Relaxed structures from a DFT study of an adlayer of CH3C on Sc/Si-terminated ScSi(010) (axes c < a < b)

They can include metastable forms and reference structures, such as a clean host or a free molecule. Learned potentials proposed many of the starting structures, and made any amorphous part.

A slab (C12H18Sc32Si32), relaxed in rev-vdW-DF2 with the first 32 atoms held:
94
Lattice="10.8048 0 0 -0.896 10.7675 0 0 0 25" pbc="T T F"
Sc 0.619 0.673 6
Sc 6.022 0.673 6
Sc 3.096 3.365 6
Sc 8.499 3.365 6
Sc 0.171 6.057 6
Sc 5.574 6.057 6
Sc 2.648 8.749 6
Sc 8.051 8.749 6
Si 3.321 0.673 6.562
Si 8.723 0.673 6.562
Si 0.395 3.365 6.562
Si 5.798 3.365 6.562
Si 2.873 6.057 6.562
Si 8.275 6.057 6.562
Si -0.053 8.749 6.562
Si 5.35 8.749 6.562
Si 4.559 2.019 8.182
Si 9.961 2.019 8.182
Si 1.634 4.711 8.182
Si 7.036 4.711 8.182
Si 4.111 7.403 8.182
Si 9.514 7.403 8.182
Si 1.186 10.095 8.182
Si 6.588 10.095 8.182
Sc 1.858 2.019 8.744
Sc 7.26 2.019 8.744
Sc 4.335 4.711 8.744
Sc 9.738 4.711 8.744
Sc 1.41 7.403 8.744
Sc 6.812 7.403 8.744
Sc 3.887 10.095 8.744
Sc 9.289 10.095 8.744
Sc 7.082 4.726 10.922
Sc 4.534 2.016 10.955
Sc 9.976 1.962 10.968
Sc 1.69 4.732 10.953
Sc 4.108 7.424 11.027
Sc 9.512 7.403 11.02
Sc 6.533 10.056 11.005
Sc 1.13 10.087 11.066
Si 7.209 1.996 11.428
Si 9.811 4.729 11.44
Si 1.406 7.389 11.446
Si 6.808 7.384 11.413
Si 3.835 10.125 11.444
Si 9.232 10.063 11.421
Si 1.836 2.025 11.491
Si 4.385 4.713 11.457
Si 8.559 3.318 12.853
Si 3.174 3.402 13.046
Si 0.393 6.111 13.334
Si 5.795 6.133 13.279
Si 8.009 8.71 13.29
Si 2.605 8.774 13.322
Si 0.276 0.541 13.375
Si 5.7 0.579 13.359
Sc 8.405 0.74 13.634
Sc 3.077 6.011 13.639
Sc 5.305 8.739 13.644
Sc 2.978 0.772 13.743
Sc 0.45 3.302 13.655
Sc 5.974 3.389 13.66
Sc 8.431 5.847 13.703
Sc -0.093 8.712 13.669
C 6.961 7.412 14.381
C 1.576 7.453 14.42
C 3.674 10.046 14.419
C 9.012 10.037 14.405
C 8.023 3.608 14.591
C 1.143 1.601 14.714
H 8.339 0.216 15.728
H 8.306 6.354 15.847
C 7.353 6.974 15.78
C 1.019 7.763 15.797
H 0.106 8.456 15.814
H 5.073 8.948 15.812
C 4.203 9.688 15.797
C 8.454 10.443 15.757
H 2.82 0.651 15.875
H 9.595 2.755 15.942
C 1.753 1.053 15.976
C 8.644 3.327 15.962
H 10.002 0.371 16.307
H 6.582 6.34 16.251
H 0.657 6.859 16.317
H 4.607 10.568 16.328
H 1.222 0.19 16.42
H 8.224 9.593 16.417
H 8.874 4.261 16.51
H 7.571 7.81 16.463
H 1.729 8.28 16.462
H 3.459 9.207 16.451
H 7.959 2.76 16.621
H 1.859 1.824 16.758

A slab (C12H18Sc32Si32), relaxed in rev-vdW-DF2 with the first 32 atoms held:
94
Lattice="10.8048 0 0 -0.896 10.7675 0 0 0 25" pbc="T T F"
Sc 0.619 0.673 6
Sc 6.022 0.673 6
Sc 3.096 3.365 6
Sc 8.499 3.365 6
Sc 0.171 6.057 6
Sc 5.574 6.057 6
Sc 2.648 8.749 6
Sc 8.051 8.749 6
Si 3.321 0.673 6.562
Si 8.723 0.673 6.562
Si 0.395 3.365 6.562
Si 5.798 3.365 6.562
Si 2.873 6.057 6.562
Si 8.275 6.057 6.562
Si -0.053 8.749 6.562
Si 5.35 8.749 6.562
Si 4.559 2.019 8.182
Si 9.961 2.019 8.182
Si 1.634 4.711 8.182
Si 7.036 4.711 8.182
Si 4.111 7.403 8.182
Si 9.514 7.403 8.182
Si 1.186 10.095 8.182
Si 6.588 10.095 8.182
Sc 1.858 2.019 8.744
Sc 7.26 2.019 8.744
Sc 4.335 4.711 8.744
Sc 9.738 4.711 8.744
Sc 1.41 7.403 8.744
Sc 6.812 7.403 8.744
Sc 3.887 10.095 8.744
Sc 9.289 10.095 8.744
Sc 9.941 1.959 10.931
Sc 9.493 7.343 10.931
Sc 1.67 4.734 10.972
Sc 7.032 4.687 11.008
Sc 1.222 10.117 10.972
Sc 6.584 10.071 11.008
Sc 4.563 2.079 11.072
Sc 4.115 7.462 11.072
Si 7.28 2.001 11.423
Si 9.756 4.651 11.449
Si 4.343 4.773 11.416
Si 6.832 7.385 11.423
Si 9.308 10.035 11.449
Si 3.895 10.157 11.416
Si 1.847 2.055 11.475
Si 1.399 7.439 11.475
Si 0.587 0.623 13.018
Si 0.139 6.006 13.017
Si 6.003 0.707 13.306
Si 8.448 3.127 13.302
Si 5.555 6.091 13.306
Si 8 8.511 13.303
Si 3.172 3.712 13.359
Si 2.724 9.096 13.36
Sc 8.782 0.47 13.622
Sc 0.442 3.327 13.617
Sc 8.334 5.853 13.622
Sc -0.006 8.711 13.617
Sc 3.2 1.02 13.74
Sc 5.806 3.411 13.657
Sc 2.752 6.403 13.739
Sc 5.357 8.794 13.658
C 7.237 1.856 14.39
C 4.362 4.934 14.414
C 6.788 7.239 14.39
C 3.914 10.319 14.414
C 2.261 2.668 14.705
C 1.813 8.052 14.705
H 0.452 3.58 15.714
H 0.002 8.957 15.715
H 8.556 0.677 15.8
C 7.781 1.524 15.764
H 5.764 3.851 15.811
C 4.813 4.484 15.794
H 8.11 6.063 15.801
C 7.332 6.907 15.765
H 5.312 9.228 15.811
C 4.364 9.867 15.794
C 1.538 3.225 15.896
C 1.088 8.606 15.896
H 8.315 2.381 16.21
H 7.864 7.765 16.212
H 4.07 3.844 16.291
H 3.618 9.232 16.294
H 1.993 4.124 16.353
H 1.541 9.506 16.354
H 7.022 1.182 16.483
H 5.059 5.316 16.47
H 6.573 6.563 16.483
H 4.617 10.699 16.469
H 1.396 2.474 16.692
H 0.949 7.854 16.691

A slab (C14H21Sc32Si32), relaxed in rev-vdW-DF2 with the first 32 atoms held:
99
Lattice="10.8048 0 0 -0.896 10.7675 0 0 0 25" pbc="T T F"
Sc 0.619 0.673 6
Sc 6.022 0.673 6
Sc 3.096 3.365 6
Sc 8.499 3.365 6
Sc 0.171 6.057 6
Sc 5.574 6.057 6
Sc 2.648 8.749 6
Sc 8.051 8.749 6
Si 3.321 0.673 6.562
Si 8.723 0.673 6.562
Si 0.395 3.365 6.562
Si 5.798 3.365 6.562
Si 2.873 6.057 6.562
Si 8.275 6.057 6.562
Si -0.053 8.749 6.562
Si 5.35 8.749 6.562
Si 4.559 2.019 8.182
Si 9.961 2.019 8.182
Si 1.634 4.711 8.182
Si 7.036 4.711 8.182
Si 4.111 7.403 8.182
Si 9.514 7.403 8.182
Si 1.186 10.095 8.182
Si 6.588 10.095 8.182
Sc 1.858 2.019 8.744
Sc 7.26 2.019 8.744
Sc 4.335 4.711 8.744
Sc 9.738 4.711 8.744
Sc 1.41 7.403 8.744
Sc 6.812 7.403 8.744
Sc 3.887 10.095 8.744
Sc 9.289 10.095 8.744
Sc 10.009 1.915 10.956
Sc 4.538 2.084 10.997
Sc 1.727 4.7 10.96
Sc 7.056 4.719 10.953
Sc 9.48 7.396 10.981
Sc 6.56 10.045 11.003
Sc 4.113 7.453 11.071
Sc 1.132 10.102 11.082
Si 7.253 1.997 11.423
Si 9.809 4.707 11.396
Si 4.383 4.763 11.408
Si 6.807 7.386 11.42
Si 9.248 10.033 11.432
Si 3.854 10.169 11.421
Si 1.846 2.012 11.463
Si 1.395 7.409 11.492
Si 8.632 3.291 12.856
Si 0.179 5.955 13.058
Si 5.793 0.633 13.286
Si 3.356 3.637 13.253
Si 5.645 6.075 13.295
Si 8.01 8.654 13.299
Si 0.334 0.439 13.392
Si 2.652 8.997 13.399
Sc 8.483 0.712 13.642
Sc 0.542 3.251 13.641
Sc 3.036 0.949 13.743
Sc 6.074 3.365 13.736
Sc 8.338 5.814 13.685
Sc 2.837 6.253 13.697
Sc -0.005 8.573 13.742
Sc 5.309 8.769 13.661
C 4.502 4.863 14.387
C 6.866 7.349 14.402
C 9.048 9.951 14.414
C 3.781 10.236 14.398
C 8.154 3.602 14.606
C 1.141 1.556 14.722
C 1.847 7.843 14.703
H 8.413 0.211 15.73
C 4.761 4.364 15.798
H 8.217 6.227 15.824
C 7.335 6.946 15.788
H 5.154 9.143 15.814
C 4.303 9.906 15.784
C 8.505 10.393 15.762
H 2.866 0.728 15.895
C 8.866 3.424 15.949
H 5.574 3.568 15.892
H 0.052 8.52 15.88
C 1.777 1.061 15.993
H 9.655 2.645 15.957
C 1.14 8.161 15.986
H 3.866 3.88 16.227
H 5.636 0.021 16.285
H 10.081 0.297 16.306
H 9.37 4.349 16.299
H 1.301 0.174 16.448
H 6.559 6.433 16.376
H 7.695 7.796 16.386
H 3.549 9.458 16.447
H 8.236 9.563 16.433
H 5.088 5.146 16.5
H 1.038 7.275 16.637
H 1.59 8.97 16.589
H 8.152 3.151 16.748
H 1.827 1.849 16.765

A slab (C14H21Sc32Si32), relaxed in rev-vdW-DF2 with the first 32 atoms held:
99
Lattice="10.8048 0 0 -0.896 10.7675 0 0 0 25" pbc="T T F"
Sc 0.619 0.673 6
Sc 6.022 0.673 6
Sc 3.096 3.365 6
Sc 8.499 3.365 6
Sc 0.171 6.057 6
Sc 5.574 6.057 6
Sc 2.648 8.749 6
Sc 8.051 8.749 6
Si 3.321 0.673 6.562
Si 8.723 0.673 6.562
Si 0.395 3.365 6.562
Si 5.798 3.365 6.562
Si 2.873 6.057 6.562
Si 8.275 6.057 6.562
Si -0.053 8.749 6.562
Si 5.35 8.749 6.562
Si 4.559 2.019 8.182
Si 9.961 2.019 8.182
Si 1.634 4.711 8.182
Si 7.036 4.711 8.182
Si 4.111 7.403 8.182
Si 9.514 7.403 8.182
Si 1.186 10.095 8.182
Si 6.588 10.095 8.182
Sc 1.858 2.019 8.744
Sc 7.26 2.019 8.744
Sc 4.335 4.711 8.744
Sc 9.738 4.711 8.744
Sc 1.41 7.403 8.744
Sc 6.812 7.403 8.744
Sc 3.887 10.095 8.744
Sc 9.289 10.095 8.744
Sc 9.994 1.911 10.915
Sc 1.742 4.713 10.961
Sc 7.059 4.714 10.958
Sc 9.484 7.382 10.973
Sc 6.559 10.034 10.998
Sc 4.517 2.101 11.054
Sc 4.122 7.462 11.083
Sc 1.141 10.11 11.061
Si 7.246 1.98 11.417
Si 9.828 4.689 11.385
Si 4.385 4.789 11.424
Si 6.813 7.38 11.416
Si 9.256 10.039 11.422
Si 3.86 10.175 11.422
Si 1.848 2.045 11.474
Si 1.402 7.411 11.494
Si 8.645 3.269 12.835
Si 0.2 5.933 13.037
Si 0.332 0.413 13.293
Si 5.787 0.658 13.289
Si 5.656 6.089 13.309
Si 8.019 8.623 13.291
Si 3.39 3.643 13.376
Si 2.682 9.01 13.393
Sc 8.5 0.68 13.626
Sc 0.516 3.236 13.643
Sc 6.125 3.384 13.725
Sc 8.367 5.8 13.682
Sc 2.85 6.304 13.741
Sc 0.015 8.558 13.737
Sc 5.324 8.79 13.678
Sc 3.02 0.985 13.786
C 4.549 4.872 14.42
C 6.873 7.329 14.403
C 9.071 9.919 14.377
C 3.777 10.263 14.409
C 8.239 3.596 14.593
C 2.345 2.758 14.74
C 1.881 7.89 14.75
H 0.71 4.044 15.608
H 8.619 0.309 15.777
C 4.959 4.404 15.812
H 8.225 6.189 15.814
C 7.377 6.953 15.785
H 5.223 9.23 15.802
C 4.331 9.951 15.787
C 8.644 10.395 15.751
C 1.72 3.561 15.85
H 5.939 3.829 15.854
H 0.071 8.637 15.857
H 9.65 2.53 15.975
C 8.81 3.253 15.972
C 1.192 8.418 15.974
H 4.218 3.717 16.245
H 2.297 4.447 16.18
H 5.63 0.081 16.287
H 10.324 0.222 16.254
H 7.801 7.809 16.329
H 6.608 6.501 16.428
H 1.578 9.382 16.361
H 8.34 9.588 16.436
H 9.191 4.147 16.505
H 5.131 5.222 16.529
H 3.612 9.46 16.458
H 8.044 2.81 16.638
H 1.502 2.949 16.744
H 1.197 7.693 16.806

A slab (C14H21Sc32Si32), relaxed in rev-vdW-DF2 with the first 32 atoms held:
99
Lattice="10.8048 0 0 -0.896 10.7675 0 0 0 25" pbc="T T F"
Sc 0.619 0.673 6
Sc 6.022 0.673 6
Sc 3.096 3.365 6
Sc 8.499 3.365 6
Sc 0.171 6.057 6
Sc 5.574 6.057 6
Sc 2.648 8.749 6
Sc 8.051 8.749 6
Si 3.321 0.673 6.562
Si 8.723 0.673 6.562
Si 0.395 3.365 6.562
Si 5.798 3.365 6.562
Si 2.873 6.057 6.562
Si 8.275 6.057 6.562
Si -0.053 8.749 6.562
Si 5.35 8.749 6.562
Si 4.559 2.019 8.182
Si 9.961 2.019 8.182
Si 1.634 4.711 8.182
Si 7.036 4.711 8.182
Si 4.111 7.403 8.182
Si 9.514 7.403 8.182
Si 1.186 10.095 8.182
Si 6.588 10.095 8.182
Sc 1.858 2.019 8.744
Sc 7.26 2.019 8.744
Sc 4.335 4.711 8.744
Sc 9.738 4.711 8.744
Sc 1.41 7.403 8.744
Sc 6.812 7.403 8.744
Sc 3.887 10.095 8.744
Sc 9.289 10.095 8.744
Sc 10.01 1.915 10.955
Sc 4.538 2.084 10.997
Sc 1.728 4.701 10.96
Sc 7.056 4.72 10.952
Sc 9.479 7.396 10.982
Sc 6.56 10.046 11.003
Sc 4.113 7.452 11.071
Sc 1.132 10.101 11.082
Si 7.253 1.997 11.423
Si 9.81 4.707 11.395
Si 4.383 4.763 11.408
Si 6.807 7.387 11.42
Si 9.248 10.033 11.432
Si 3.854 10.168 11.421
Si 1.846 2.012 11.463
Si 1.394 7.409 11.492
Si 8.634 3.292 12.852
Si 0.178 5.954 13.059
Si 5.792 0.632 13.285
Si 3.358 3.637 13.254
Si 5.645 6.074 13.295
Si 8.009 8.655 13.3
Si 0.332 0.438 13.393
Si 2.651 8.996 13.399
Sc 8.482 0.717 13.648
Sc 0.545 3.25 13.639
Sc 3.035 0.949 13.743
Sc 6.078 3.363 13.739
Sc 8.337 5.813 13.686
Sc 2.838 6.251 13.697
Sc -0.006 8.573 13.743
Sc 5.308 8.769 13.661
C 4.503 4.862 14.387
C 6.867 7.349 14.401
C 9.046 9.952 14.415
C 3.78 10.235 14.398
C 8.151 3.588 14.605
C 1.139 1.556 14.722
C 1.847 7.842 14.703
H 8.415 0.214 15.735
C 4.764 4.363 15.798
H 8.187 6.198 15.83
C 7.329 6.945 15.79
H 5.154 9.143 15.813
C 4.303 9.905 15.783
C 8.504 10.392 15.764
H 2.865 0.731 15.896
C 8.895 3.461 15.936
H 5.579 3.569 15.892
H 0.05 8.515 15.88
C 1.776 1.062 15.993
H 9.587 2.599 16.003
C 1.139 8.159 15.986
H 3.871 3.878 16.228
H 9.52 4.348 16.179
H 5.634 0.02 16.285
H 10.084 0.291 16.311
H 1.302 0.174 16.448
H 6.54 6.461 16.385
H 7.715 7.79 16.378
H 3.549 9.455 16.447
H 8.231 9.561 16.432
H 5.092 5.146 16.5
H 1.04 7.273 16.637
H 1.587 8.969 16.588
H 1.824 1.849 16.765
H 8.184 3.357 16.777

A slab (C14H21Sc32Si32), relaxed in rev-vdW-DF2 with the first 32 atoms held:
99
Lattice="10.8048 0 0 -0.896 10.7675 0 0 0 25" pbc="T T F"
Sc 0.619 0.673 6
Sc 6.022 0.673 6
Sc 3.096 3.365 6
Sc 8.499 3.365 6
Sc 0.171 6.057 6
Sc 5.574 6.057 6
Sc 2.648 8.749 6
Sc 8.051 8.749 6
Si 3.321 0.673 6.562
Si 8.723 0.673 6.562
Si 0.395 3.365 6.562
Si 5.798 3.365 6.562
Si 2.873 6.057 6.562
Si 8.275 6.057 6.562
Si -0.053 8.749 6.562
Si 5.35 8.749 6.562
Si 4.559 2.019 8.182
Si 9.961 2.019 8.182
Si 1.634 4.711 8.182
Si 7.036 4.711 8.182
Si 4.111 7.403 8.182
Si 9.514 7.403 8.182
Si 1.186 10.095 8.182
Si 6.588 10.095 8.182
Sc 1.858 2.019 8.744
Sc 7.26 2.019 8.744
Sc 4.335 4.711 8.744
Sc 9.738 4.711 8.744
Sc 1.41 7.403 8.744
Sc 6.812 7.403 8.744
Sc 3.887 10.095 8.744
Sc 9.289 10.095 8.744
Sc 1.741 4.679 10.931
Sc 9.992 1.892 10.971
Sc 4.524 2.089 11.013
Sc 7.041 4.715 10.981
Sc 4.155 7.445 11.032
Sc 9.487 7.384 10.973
Sc 6.557 10.04 11.013
Sc 1.122 10.123 11.061
Si 9.753 4.63 11.373
Si 4.381 4.769 11.417
Si 1.447 7.432 11.422
Si 6.812 7.391 11.419
Si 9.245 10.021 11.428
Si 3.836 10.151 11.448
Si 1.834 2.019 11.48
Si 7.232 1.993 11.457
Si 0.235 5.944 12.777
Si 8.614 3.264 12.926
Si 5.816 0.651 13.33
Si 3.327 3.686 13.264
Si 5.665 6.094 13.317
Si 8.04 8.61 13.292
Si 2.668 9.001 13.338
Si 0.374 0.381 13.391
Sc 8.526 0.637 13.63
Sc 3.046 0.966 13.745
Sc 0.525 3.268 13.687
Sc 5.327 8.775 13.67
Sc 6.049 3.411 13.756
Sc 8.494 5.848 13.797
Sc 2.697 6.282 13.758
Sc -0.007 8.415 13.775
C 4.451 4.933 14.394
C 6.896 7.338 14.413
C 9.11 9.884 14.41
C 3.774 10.238 14.399
C 0.259 6.32 14.582
C 1.129 1.535 14.72
C 8.167 3.714 14.653
H 8.42 0.059 15.712
C 0.889 5.559 15.732
C 4.694 4.418 15.807
H 0.685 4.459 15.818
H 2.021 5.61 15.81
C 7.301 6.955 15.829
C 4.197 9.85 15.802
C 8.553 10.321 15.754
H 2.888 0.798 15.899
H 5.516 3.636 15.909
H 8.2 6.265 15.918
H 5.014 9.053 15.86
C 1.768 1.004 15.979
C 8.615 3.255 16.044
H 9.561 2.678 16.061
H 3.8 3.913 16.214
H 1.373 0.034 16.341
H 10.089 0.287 16.269
H 6.506 6.419 16.366
H 7.592 7.817 16.447
H 3.373 9.412 16.392
H 4.625 10.698 16.365
H 7.861 2.618 16.549
H 4.997 5.197 16.526
H 8.354 9.495 16.453
H 8.777 4.118 16.717
H 0.563 5.963 16.707
H 1.717 1.724 16.815

A slab (C16H24Sc32Si32), relaxed in rev-vdW-DF2 with the first 32 atoms held:
104
Lattice="10.8048 0 0 -0.896 10.7675 0 0 0 25" pbc="T T F"
Sc 0.619 0.673 6
Sc 6.022 0.673 6
Sc 3.096 3.365 6
Sc 8.499 3.365 6
Sc 0.171 6.057 6
Sc 5.574 6.057 6
Sc 2.648 8.749 6
Sc 8.051 8.749 6
Si 3.321 0.673 6.562
Si 8.723 0.673 6.562
Si 0.395 3.365 6.562
Si 5.798 3.365 6.562
Si 2.873 6.057 6.562
Si 8.275 6.057 6.562
Si -0.053 8.749 6.562
Si 5.35 8.749 6.562
Si 4.559 2.019 8.182
Si 9.961 2.019 8.182
Si 1.634 4.711 8.182
Si 7.036 4.711 8.182
Si 4.111 7.403 8.182
Si 9.514 7.403 8.182
Si 1.186 10.095 8.182
Si 6.588 10.095 8.182
Sc 1.858 2.019 8.744
Sc 7.26 2.019 8.744
Sc 4.335 4.711 8.744
Sc 9.738 4.711 8.744
Sc 1.41 7.403 8.744
Sc 6.812 7.403 8.744
Sc 3.887 10.095 8.744
Sc 9.289 10.095 8.744
Sc 9.96 2.02 10.972
Sc 7.035 4.711 10.972
Sc 4.109 7.403 10.973
Sc 1.183 10.095 10.973
Sc 4.545 2.028 11.065
Sc 1.623 4.722 11.065
Sc 9.5 7.412 11.064
Sc 6.576 10.106 11.065
Si 4.319 4.704 11.379
Si 9.742 4.727 11.378
Si 3.89 10.11 11.378
Si 9.272 10.088 11.379
Si 1.871 2.044 11.455
Si 7.235 2.002 11.455
Si 1.385 7.387 11.456
Si 6.825 7.428 11.456
Si 0.482 0.494 13.09
Si 8.668 3.514 13.091
Si 5.443 5.877 13.088
Si 2.812 8.895 13.087
Si 5.865 0.479 13.428
Si 3.277 3.531 13.427
Si 0.023 5.869 13.422
Si 8.223 8.916 13.425
Sc 3.17 0.786 13.699
Sc 8.593 0.81 13.698
Sc 0.567 3.202 13.699
Sc 5.977 3.207 13.7
Sc 2.75 6.19 13.696
Sc 8.132 6.171 13.697
Sc 0.119 8.594 13.697
Sc 5.516 8.584 13.7
C 9.665 4.611 14.358
C 4.435 4.795 14.36
C 3.804 9.988 14.36
C 9.382 10.179 14.36
C 6.853 1.46 14.746
C 2.379 2.468 14.746
C 1.012 6.853 14.741
C 7.328 7.847 14.743
H 0.574 3.208 15.847
H 5.968 3.197 15.847
C 9.146 4.734 15.782
C 4.27 5.302 15.784
H 0.118 8.586 15.843
H 5.525 8.585 15.848
C 3.285 10.111 15.784
C 9.218 10.685 15.784
H 3.334 0.086 15.916
H 9.304 0.7 15.917
H 8.3 5.479 15.915
H 3.461 6.086 15.915
C 6.304 2.113 15.985
C 1.683 2.964 15.984
C 0.46 7.503 15.98
C 6.633 8.338 15.984
H 0.231 0.4 16.152
H 8.739 3.777 16.151
H 5.191 5.784 16.152
H 2.879 9.153 16.152
H 5.406 1.647 16.427
H 2.074 3.898 16.424
H -0.435 7.031 16.421
H 7.027 9.268 16.428
H 4.002 4.504 16.495
H 9.92 5.065 16.494
H 8.951 9.887 16.495
H 4.059 10.442 16.495
H 1.658 2.198 16.779
H 7.067 2.202 16.778
H 1.222 7.596 16.773
H 6.606 7.567 16.774

A slab (C16H24Sc32Si32), relaxed in rev-vdW-DF2 with the first 32 atoms held:
104
Lattice="10.8048 0 0 -0.896 10.7675 0 0 0 25" pbc="T T F"
Sc 0.619 0.673 6
Sc 6.022 0.673 6
Sc 3.096 3.365 6
Sc 8.499 3.365 6
Sc 0.171 6.057 6
Sc 5.574 6.057 6
Sc 2.648 8.749 6
Sc 8.051 8.749 6
Si 3.321 0.673 6.562
Si 8.723 0.673 6.562
Si 0.395 3.365 6.562
Si 5.798 3.365 6.562
Si 2.873 6.057 6.562
Si 8.275 6.057 6.562
Si -0.053 8.749 6.562
Si 5.35 8.749 6.562
Si 4.559 2.019 8.182
Si 9.961 2.019 8.182
Si 1.634 4.711 8.182
Si 7.036 4.711 8.182
Si 4.111 7.403 8.182
Si 9.514 7.403 8.182
Si 1.186 10.095 8.182
Si 6.588 10.095 8.182
Sc 1.858 2.019 8.744
Sc 7.26 2.019 8.744
Sc 4.335 4.711 8.744
Sc 9.738 4.711 8.744
Sc 1.41 7.403 8.744
Sc 6.812 7.403 8.744
Sc 3.887 10.095 8.744
Sc 9.289 10.095 8.744
Sc 7.037 4.711 10.871
Sc 4.485 1.956 11.027
Sc 9.921 2.067 10.99
Sc 4.152 7.355 10.99
Sc 9.588 7.466 11.027
Sc 1.186 10.095 11.023
Sc 6.589 10.095 10.976
Sc 1.634 4.711 11.128
Si 1.809 2.018 11.43
Si 7.191 2.025 11.396
Si 1.459 7.404 11.43
Si 6.882 7.397 11.395
Si 3.894 10.048 11.394
Si 9.283 10.142 11.395
Si 4.324 4.615 11.512
Si 9.749 4.807 11.513
Si 8.312 3.463 12.921
Si 5.761 5.959 12.919
Si 5.83 0.442 13.218
Si 8.244 8.98 13.219
Si 0.485 0.777 13.303
Si 2.784 8.645 13.303
Si 2.81 3.203 13.414
Si 0.459 6.219 13.414
Sc 8.537 0.848 13.628
Sc 5.537 8.574 13.629
Sc 3.208 0.582 13.654
Sc 0.061 8.84 13.655
Sc 5.761 3.195 13.773
Sc 0.048 3.542 13.822
Sc 3.221 5.88 13.823
Sc 8.311 6.227 13.773
C 1.605 1.954 14.433
C 1.664 7.468 14.433
C 3.878 9.912 14.376
C 9.299 10.278 14.376
C 7.934 2.714 14.566
C 6.137 6.706 14.566
C 3.97 3.979 14.714
C 10.103 5.443 14.714
H 8.616 0.33 15.759
H 2.834 0.576 15.753
C 2.055 1.415 15.782
C 1.214 8.006 15.783
H 0.439 8.85 15.753
H 5.455 9.089 15.761
C 4.484 9.686 15.75
C 8.693 10.505 15.75
C 7.408 3.106 15.912
H 6.309 3.399 15.936
H 7.762 6.016 15.932
C 6.663 6.31 15.91
H 0.09 3.746 15.96
C 3.479 4.568 16.011
C -0.213 4.853 16.011
H 3.175 5.674 15.96
H 8.42 9.553 16.24
H 4.762 10.638 16.237
H 10.234 0.305 16.441
H 1.237 0.953 16.354
H 2.54 2.167 16.421
H 7.918 3.963 16.381
H 2.575 4.099 16.437
H 0.69 5.321 16.438
H 6.153 5.451 16.376
H 0.725 7.255 16.419
H 2.033 8.464 16.357
H 3.838 9.123 16.443
H 7.462 2.263 16.626
H 6.61 7.15 16.627
H 4.252 4.577 16.8
H 9.818 4.843 16.799

A slab (C16H24Sc32Si32), relaxed in rev-vdW-DF2 with the first 32 atoms held:
104
Lattice="10.8048 0 0 -0.896 10.7675 0 0 0 25" pbc="T T F"
Sc 0.619 0.673 6
Sc 6.022 0.673 6
Sc 3.096 3.365 6
Sc 8.499 3.365 6
Sc 0.171 6.057 6
Sc 5.574 6.057 6
Sc 2.648 8.749 6
Sc 8.051 8.749 6
Si 3.321 0.673 6.562
Si 8.723 0.673 6.562
Si 0.395 3.365 6.562
Si 5.798 3.365 6.562
Si 2.873 6.057 6.562
Si 8.275 6.057 6.562
Si -0.053 8.749 6.562
Si 5.35 8.749 6.562
Si 4.559 2.019 8.182
Si 9.961 2.019 8.182
Si 1.634 4.711 8.182
Si 7.036 4.711 8.182
Si 4.111 7.403 8.182
Si 9.514 7.403 8.182
Si 1.186 10.095 8.182
Si 6.588 10.095 8.182
Sc 1.858 2.019 8.744
Sc 7.26 2.019 8.744
Sc 4.335 4.711 8.744
Sc 9.738 4.711 8.744
Sc 1.41 7.403 8.744
Sc 6.812 7.403 8.744
Sc 3.887 10.095 8.744
Sc 9.289 10.095 8.744
Sc 1.744 4.701 10.939
Sc 10.011 1.896 10.966
Sc 4.521 2.095 10.991
Sc 7.049 4.724 10.962
Sc 9.483 7.389 10.991
Sc 6.573 10.041 11.007
Sc 4.148 7.46 11.065
Sc 1.129 10.144 11.102
Si 7.25 1.996 11.41
Si 9.782 4.65 11.364
Si 4.391 4.767 11.403
Si 6.818 7.391 11.423
Si 9.251 10.03 11.447
Si 3.859 10.173 11.41
Si 1.834 2.038 11.485
Si 1.444 7.47 11.484
Si 0.219 5.955 12.83
Si 8.598 3.256 12.875
Si 5.804 0.641 13.225
Si 3.321 3.686 13.241
Si 5.681 6.084 13.32
Si 8.042 8.605 13.326
Si 0.354 0.402 13.436
Si 2.68 9.061 13.407
Sc 8.502 0.71 13.676
Sc 0.465 3.396 13.725
Sc 6.018 3.361 13.713
Sc 2.822 6.309 13.728
Sc 5.329 8.779 13.671
Sc 3.04 1.008 13.772
Sc 8.466 5.763 13.834
Sc 0.017 8.439 13.833
C 4.473 4.893 14.386
C 6.892 7.324 14.418
C 9.071 9.905 14.431
C 3.818 10.291 14.395
C 8.027 3.343 14.623
C -0.225 5.57 14.582
C 1.117 1.591 14.703
C 1.955 7.939 14.77
H 1.101 4.088 15.661
C 0.678 5.146 15.71
H 8.439 0.15 15.759
C 4.719 4.359 15.789
H 1.587 5.779 15.846
C 7.249 6.934 15.846
H 5.278 9.264 15.78
C 4.397 9.995 15.766
C 8.532 10.338 15.784
H 5.488 3.52 15.863
H 0.203 8.739 15.932
H 2.855 0.923 15.953
C 1.75 1.219 16.017
H 9.624 2.593 15.999
C 8.672 3.162 15.993
H 7.984 6.075 15.956
C 1.308 8.441 16.026
H 5.722 0.131 16.237
H 3.803 3.919 16.221
H 10.108 0.242 16.33
H 6.374 6.604 16.427
H 7.728 7.747 16.411
H 1.308 0.352 16.538
H 8.903 4.127 16.481
H 5.097 5.112 16.496
H 1.752 9.354 16.458
H 3.688 9.532 16.467
H 8.271 9.503 16.451
H 1.764 2.063 16.731
H 7.986 2.633 16.681
H 0.157 5.147 16.685
H 1.28 7.675 16.821
